Relaxed crystal structures

Ba2O(SO4) (C2/m), relaxed in r2SCAN0:
{"group": "C2/m", "cell": {"a": 14.293, "b": 5.828, "c": 7.487, "beta": 116.04}, "sites": [["Ba", "4i", 0.022, 0, 0.2727], ["Ba", "4i", 0.3475, 0, 0.8908], ["S", "4i", 0.3311, 0, 0.3523], ["O", "4g", 0, 0.2478, 0], ["O", "4i", 0.2212, 0, 0.3148], ["O", "4i", 0.3982, 0, 0.5661], ["O", "8j", 0.149, 0.2932, 0.7402]]}

Ba2O(SeO4) (C2/m), relaxed in r2SCAN0:
{"group": "C2/m", "cell": {"a": 14.373, "b": 5.968, "c": 7.634, "beta": 115.06}, "sites": [["Ba", "4i", 0.0142, 0, 0.2614], ["Ba", "4i", 0.3504, 0, 0.8879], ["Se", "4i", 0.3313, 0, 0.3558], ["O", "4g", 0, 0.2472, 0], ["O", "4i", 0.2148, 0, 0.3403], ["O", "4i", 0.4123, 0, 0.5818], ["O", "8j", 0.1542, 0.2774, 0.7552]]}

Pb2CrO5 (C2/m), relaxed in r2SCAN0:
{"group": "C2/m", "cell": {"a": 13.98, "b": 5.688, "c": 7.144, "beta": 114.82}, "sites": [["Pb", "4i", 0.0216, 0, 0.2652], ["Pb", "4i", 0.3587, 0, 0.8918], ["Cr", "4i", 0.3295, 0, 0.341], ["O", "4g", 0, 0.2475, 0], ["O", "4i", 0.2048, 0, 0.2915], ["O", "4i", 0.4004, 0, 0.59], ["O", "8j", 0.1451, 0.271, 0.7636]]}

Sr2O(SO4) (C2/m), relaxed in r2SCAN0:
{"group": "C2/m", "cell": {"a": 13.176, "b": 5.65, "c": 7.147, "beta": 113.47}, "sites": [["Sr", "4i", 0.0088, 0, 0.2539], ["Sr", "4i", 0.3498, 0, 0.8861], ["S", "4i", 0.3252, 0, 0.3551], ["O", "4g", 0, 0.2486, 0], ["O", "4i", 0.2123, 0, 0.3467], ["O", "4i", 0.4043, 0, 0.5671], ["O", "8j", 0.1598, 0.2874, 0.7525]]}

Pb2O(SO4) (C2/m), relaxed in r2SCAN0:
{"group": "C2/m", "cell": {"a": 13.742, "b": 5.689, "c": 7.058, "beta": 115.57}, "sites": [["Pb", "4i", 0.0271, 0, 0.2712], ["Pb", "4i", 0.3547, 0, 0.8979], ["S", "4i", 0.3313, 0, 0.3426], ["O", "4g", 0, 0.2472, 0], ["O", "4i", 0.2145, 0, 0.2839], ["O", "4i", 0.392, 0, 0.5722], ["O", "8j", 0.1419, 0.29, 0.7467]]}

Ba2CrO5 (C2/m), relaxed in r2SCAN0:
{"group": "C2/m", "cell": {"a": 14.372, "b": 5.936, "c": 7.519, "beta": 115.9}, "sites": [["Ba", "4i", 0.0135, 0, 0.2642], ["Ba", "4i", 0.3484, 0, 0.885], ["Cr", "4i", 0.3309, 0, 0.3525], ["O", "4g", 0, 0.2471, 0], ["O", "4i", 0.2161, 0, 0.342], ["O", "4i", 0.4137, 0, 0.581], ["O", "8j", 0.1556, 0.2761, 0.7599]]}
